Relaxed structures from a DFT study of CCH2CH2C adsorbed on Ir(211)

They can include metastable forms and reference structures, such as a clean host or a free molecule. Learned potentials proposed many of the starting structures, and made any amorphous part.

A slab (C4H4Ir72), relaxed in rev-vdW-DF2 with the first 36 atoms held:
80
Lattice="10.5678 0 0 -2.1136 10.3543 0 0 0 25" pbc="T T F"
Ir 9.511 0.863 6
Ir 7.397 2.589 6
Ir 5.284 4.314 6
Ir 3.17 6.04 6
Ir 1.057 7.766 6
Ir -1.057 9.492 6
Ir 3.523 0 6.788
Ir 1.409 1.726 6.788
Ir -0.705 3.451 6.788
Ir 7.75 5.177 6.788
Ir 5.636 6.903 6.788
Ir 3.523 8.629 6.788
Ir 5.988 0.863 7.575
Ir 3.875 2.589 7.575
Ir 1.761 4.314 7.575
Ir -0.352 6.04 7.575
Ir 8.102 7.766 7.575
Ir 5.988 9.492 7.575
Ir 0 0 8.363
Ir 8.454 1.726 8.363
Ir 6.341 3.451 8.363
Ir 4.227 5.177 8.363
Ir 2.114 6.903 8.363
Ir 0 8.629 8.363
Ir 2.466 0.863 9.151
Ir 0.352 2.589 9.151
Ir 8.806 4.314 9.151
Ir 6.693 6.04 9.151
Ir 4.579 7.766 9.151
Ir 2.466 9.492 9.151
Ir 7.045 0 9.938
Ir 4.932 1.726 9.938
Ir 2.818 3.451 9.938
Ir 0.705 5.177 9.938
Ir -1.409 6.903 9.938
Ir 7.045 8.629 9.938
Ir 9.501 0.849 10.713
Ir 7.387 2.577 10.711
Ir 5.271 4.292 10.711
Ir 3.16 6.023 10.717
Ir 1.046 7.752 10.711
Ir -1.077 9.477 10.707
Ir 1.388 1.704 11.458
Ir 9.846 3.428 11.456
Ir 7.731 5.158 11.461
Ir 5.607 6.877 11.461
Ir 3.51 8.609 11.458
Ir 1.388 10.316 11.467
Ir 6.004 0.865 12.244
Ir 3.878 2.596 12.253
Ir 1.758 4.331 12.274
Ir -0.343 6.049 12.253
Ir 8.114 7.764 12.266
Ir 5.988 9.503 12.254
Ir 4.232 5.137 13.109
Ir -0.033 8.65 13.082
Ir 8.444 10.342 13.143
Ir 8.456 1.73 13.171
Ir 6.347 3.454 13.171
Ir 2.102 6.881 13.158
Ir 2.458 0.854 13.789
Ir 0.337 2.537 13.772
Ir 8.779 4.282 13.76
Ir 6.657 6.016 13.774
Ir 4.624 7.743 13.892
Ir 2.447 9.542 13.874
Ir 4.876 1.688 14.5
Ir 2.739 3.376 14.505
Ir 7.017 8.547 14.504
Ir 4.929 10.343 14.513
Ir 0.647 5.101 14.582
Ir 9.134 6.873 14.589
C 2.832 7.803 14.827
C 0.191 6.679 15.616
C 2.51 7.445 16.246
H 2.87 6.417 16.433
C 0.994 7.52 16.542
H 0.646 8.566 16.496
H 3.051 8.126 16.926
H 0.812 7.159 17.572

A slab (C4H4Ir72), relaxed in rev-vdW-DF2 with the first 36 atoms held:
80
Lattice="10.5678 0 0 -2.1136 10.3543 0 0 0 25" pbc="T T F"
Ir 9.511 0.863 6
Ir 7.397 2.589 6
Ir 5.284 4.314 6
Ir 3.17 6.04 6
Ir 1.057 7.766 6
Ir -1.057 9.492 6
Ir 3.523 0 6.788
Ir 1.409 1.726 6.788
Ir -0.705 3.451 6.788
Ir 7.75 5.177 6.788
Ir 5.636 6.903 6.788
Ir 3.523 8.629 6.788
Ir 5.988 0.863 7.575
Ir 3.875 2.589 7.575
Ir 1.761 4.314 7.575
Ir -0.352 6.04 7.575
Ir 8.102 7.766 7.575
Ir 5.988 9.492 7.575
Ir 0 0 8.363
Ir 8.454 1.726 8.363
Ir 6.341 3.451 8.363
Ir 4.227 5.177 8.363
Ir 2.114 6.903 8.363
Ir 0 8.629 8.363
Ir 2.466 0.863 9.151
Ir 0.352 2.589 9.151
Ir 8.806 4.314 9.151
Ir 6.693 6.04 9.151
Ir 4.579 7.766 9.151
Ir 2.466 9.492 9.151
Ir 7.045 0 9.938
Ir 4.932 1.726 9.938
Ir 2.818 3.451 9.938
Ir 0.705 5.177 9.938
Ir -1.409 6.903 9.938
Ir 7.045 8.629 9.938
Ir 9.498 0.843 10.721
Ir 7.38 2.572 10.721
Ir 5.265 4.299 10.724
Ir 3.158 6.029 10.718
Ir 1.049 7.752 10.718
Ir -1.068 9.47 10.724
Ir 3.515 8.62 11.449
Ir 1.395 1.705 11.462
Ir 9.851 3.436 11.484
Ir 7.732 5.159 11.462
Ir 5.617 6.879 11.454
Ir 1.39 10.331 11.454
Ir 1.771 4.319 12.237
Ir -0.35 6.051 12.237
Ir 5.985 0.869 12.259
Ir 3.863 2.596 12.261
Ir 8.112 7.755 12.261
Ir 5.995 9.489 12.259
Ir 6.33 3.451 13.148
Ir 2.132 6.926 13.121
Ir -2.112 10.344 13.148
Ir 8.451 1.722 13.159
Ir 4.209 5.168 13.15
Ir -0.006 8.609 13.15
Ir 2.474 0.808 13.771
Ir 0.3 2.5 13.84
Ir 8.73 4.245 13.84
Ir 6.637 6.037 13.771
Ir 4.577 7.765 13.786
Ir 2.466 9.489 13.786
Ir 4.862 1.668 14.509
Ir 0.718 5.194 14.506
Ir 7.002 8.549 14.509
Ir 4.878 10.288 14.499
Ir 2.772 3.355 14.591
Ir 9.073 6.838 14.591
C 0.975 3.472 15.52
C -1.02 5.101 15.52
C 0.254 3.381 16.846
C 9.602 4.376 16.845
H -0.078 2.349 17.042
H 8.656 3.843 17.039
H 0.957 3.654 17.651
H -0.841 5.119 17.651
